Relaxed structures: Cmcm MgTi2O5(110) on Fm-3m BaTe(100)

1 cell of MgTi2O5(110) on 2 of BaTe(100), with [1-10] along [011]; the film is strained by −0.4% and −4.5% in the plane and +2.8% along its normal. The learned potential PET-MAD placed the film on the substrate, for up to three pairs of terminations. DFT then relaxed up to 6 Å on each side of the interface, with the rest of the substrate held and the rest of the film rigid, and the same atoms of each slab alone.

The interface (12 Ba, 12 Mg, 60 O, 12 Te and 24 Ti atoms), relaxed in r2SCAN+rVV10:
120
Lattice="4.9642 0 0 0 9.9285 0 0 0 53.76" pbc="T T F"
Te 0.005 0.005 6.936
Te 0.005 4.969 6.936
Ba 2.488 2.485 7.015
Ba 2.488 7.449 7.015
Ba 0.006 0.006 10.416
Te 2.486 2.489 10.437
Ba 0.006 4.97 10.416
Te 2.486 7.453 10.437
Te 0 0 13.938
Ba 2.482 2.482 13.938
Te 0 4.964 13.938
Ba 2.482 7.446 13.938
Ba 0 0 17.449
Te 2.482 2.482 17.449
Ba 0 4.964 17.449
Te 2.482 7.446 17.449
Te 4.963 0.013 20.9
Ba 2.487 2.531 20.939
Ba 2.49 7.449 20.933
Te 0.004 4.997 21.046
Ba 0.086 0.028 24.354
Te 2.442 2.513 24.388
Te 2.447 7.535 24.412
Ba 4.946 4.993 24.762
O 4.253 9.406 26.771
O 4.278 3.274 26.861
Mg 3.268 1.366 27.125
O 3.547 6.168 27.074
Ti 2.849 8.06 27.271
O 1.901 9.858 27.338
Ti 2.895 4.449 27.565
O 1.145 4.911 27.846
O 2.073 2.642 27.972
O 1.272 7.65 28.058
Ti 0.42 9.428 28.286
Ti 0.438 3.133 28.41
Mg 4.938 6.3 28.633
O 4.655 1.318 28.657
O 3.841 8.113 28.942
O 3.812 4.508 29.116
O 0.661 9.408 30.311
O 0.641 3.229 30.358
Mg 4.596 1.335 30.691
O 4.82 6.321 30.671
Ti 4.062 8.135 30.913
Ti 4.045 4.503 31.029
O 3.281 9.921 31.249
O 3.286 2.695 31.295
O 2.477 7.665 31.612
O 2.461 4.959 31.683
Ti 1.704 3.142 31.978
Ti 1.704 9.449 31.954
Mg 1.162 6.319 32.204
O 0.952 1.355 32.261
O 0.124 4.452 32.586
O 0.128 8.186 32.583
O 1.936 3.218 33.916
O 1.936 9.421 33.916
O 1.107 6.319 34.241
Mg 0.899 1.355 34.297
Ti 0.357 4.5 34.522
Ti 0.357 8.138 34.514
O 4.575 2.72 34.874
O 4.574 9.919 34.874
O 3.729 4.954 35.209
O 3.73 7.684 35.204
Ti 2.981 3.17 35.562
Ti 2.985 9.467 35.565
O 2.23 1.355 35.841
Mg 2.441 6.319 35.784
O 1.403 4.452 36.166
O 1.406 8.186 36.163
O 3.215 3.218 37.496
O 3.215 9.421 37.497
O 2.386 6.319 37.821
Mg 2.178 1.355 37.877
Ti 1.635 4.5 38.102
Ti 1.636 8.138 38.094
O 0.889 2.72 38.454
O 0.889 9.919 38.455
O 0.043 4.954 38.79
O 0.045 7.684 38.785
Ti 4.26 3.17 39.142
Ti 4.263 9.467 39.145
O 3.509 1.355 39.421
Mg 3.719 6.319 39.364
O 2.682 4.452 39.747
O 2.685 8.186 39.744
O 4.494 3.218 41.076
O 4.494 9.421 41.077
O 3.665 6.319 41.401
Mg 3.456 1.355 41.457
Ti 2.914 4.5 41.682
Ti 2.915 8.138 41.674
O 2.144 2.709 41.985
O 2.143 9.927 41.984
O 1.33 4.966 42.367
O 1.331 7.67 42.361
Ti 0.56 3.181 42.666
Ti 0.562 9.455 42.667
O 4.772 1.356 42.981
Mg 0.014 6.319 42.964
O 3.965 4.436 43.328
O 3.969 8.201 43.326
O 0.851 3.159 44.608
O 0.852 9.48 44.607
Mg 4.668 1.355 45.008
O 4.951 6.319 44.977
Ti 4.217 4.497 45.363
Ti 4.218 8.14 45.358
O 3.438 2.73 45.606
O 3.439 9.907 45.607
O 2.697 7.671 46.148
Ti 1.748 3.143 46.177
O 2.696 4.963 46.156
Ti 1.75 9.494 46.177
Mg 1.309 6.32 46.48
O 1.221 1.355 46.624
O 0.418 4.404 46.836
O 0.42 8.233 46.834

The strained slab of Cmcm MgTi2O5(110) alone (12 Mg, 60 O and 24 Ti atoms), relaxed in r2SCAN+rVV10:
96
Lattice="4.9642 0 0 0 9.9285 0 0 0 33.6" pbc="T T F"
O 4.21 3.291 6.792
O 4.212 9.378 6.791
O 3.414 6.335 7.019
Mg 3.317 1.37 7.14
O 1.929 0.011 7.45
O 1.93 2.728 7.456
Ti 2.877 4.547 7.457
Ti 2.877 8.123 7.456
O 1.188 4.958 8.038
O 1.19 7.712 8.041
Ti 0.412 3.191 8.258
Ti 0.412 9.479 8.257
O 4.641 1.37 8.644
Mg 4.914 6.335 8.623
O 3.774 4.532 9.022
O 3.775 8.139 9.021
O 0.657 3.243 10.298
O 0.659 9.429 10.298
Mg 4.609 1.372 10.656
O 4.807 6.336 10.65
Ti 4.06 4.511 10.972
Ti 4.061 8.161 10.969
O 3.288 0.025 11.242
O 3.286 2.718 11.242
O 2.476 4.98 11.64
O 2.478 7.692 11.641
Ti 1.7 3.178 11.925
Ti 1.701 9.495 11.925
O 0.955 1.372 12.235
Mg 1.165 6.336 12.178
O 0.127 4.469 12.56
O 0.131 8.203 12.557
O 1.939 3.234 13.89
O 1.939 9.438 13.89
O 1.111 6.336 14.215
Mg 0.902 1.372 14.271
Ti 0.36 4.516 14.496
Ti 0.36 8.155 14.488
O 4.577 0.008 14.848
O 4.578 2.736 14.848
O 3.732 4.971 15.183
O 3.733 7.701 15.178
Ti 2.984 3.187 15.536
Ti 2.988 9.484 15.539
O 2.234 1.372 15.815
Mg 2.444 6.336 15.758
O 1.406 4.469 16.14
O 1.41 8.203 16.138
O 3.218 3.234 17.47
O 3.218 9.438 17.471
O 2.389 6.336 17.795
Mg 2.181 1.372 17.851
Ti 1.639 4.516 18.076
Ti 1.639 8.155 18.068
O 0.892 0.008 18.429
O 0.893 2.736 18.428
O 0.046 4.971 18.764
O 0.048 7.701 18.759
Ti 4.263 3.187 19.116
Ti 4.267 9.484 19.119
Mg 3.723 6.336 19.338
O 3.512 1.372 19.395
O 2.685 4.469 19.721
O 2.688 8.203 19.718
O 4.497 3.234 21.05
O 4.497 9.438 21.051
Mg 3.46 1.372 21.431
O 3.668 6.336 21.375
Ti 2.918 8.155 21.648
Ti 2.918 4.516 21.656
O 2.147 0.016 21.958
O 2.147 2.726 21.959
O 1.334 4.983 22.341
O 1.335 7.686 22.335
Ti 0.563 3.198 22.64
Ti 0.565 9.472 22.641
Mg 0.017 6.336 22.938
O 4.775 1.373 22.955
O 3.969 4.453 23.302
O 3.972 8.218 23.3
O 0.854 3.176 24.582
O 0.856 9.497 24.581
Mg 4.672 1.372 24.982
O 4.954 6.336 24.951
Ti 4.22 4.514 25.337
Ti 4.221 8.157 25.333
O 3.442 2.747 25.58
O 3.442 9.924 25.581
O 2.699 4.98 26.13
O 2.7 7.688 26.123
Ti 1.751 3.16 26.151
Ti 1.753 9.511 26.151
Mg 1.312 6.337 26.454
O 1.224 1.372 26.598
O 0.421 4.421 26.809
O 0.423 8.25 26.808
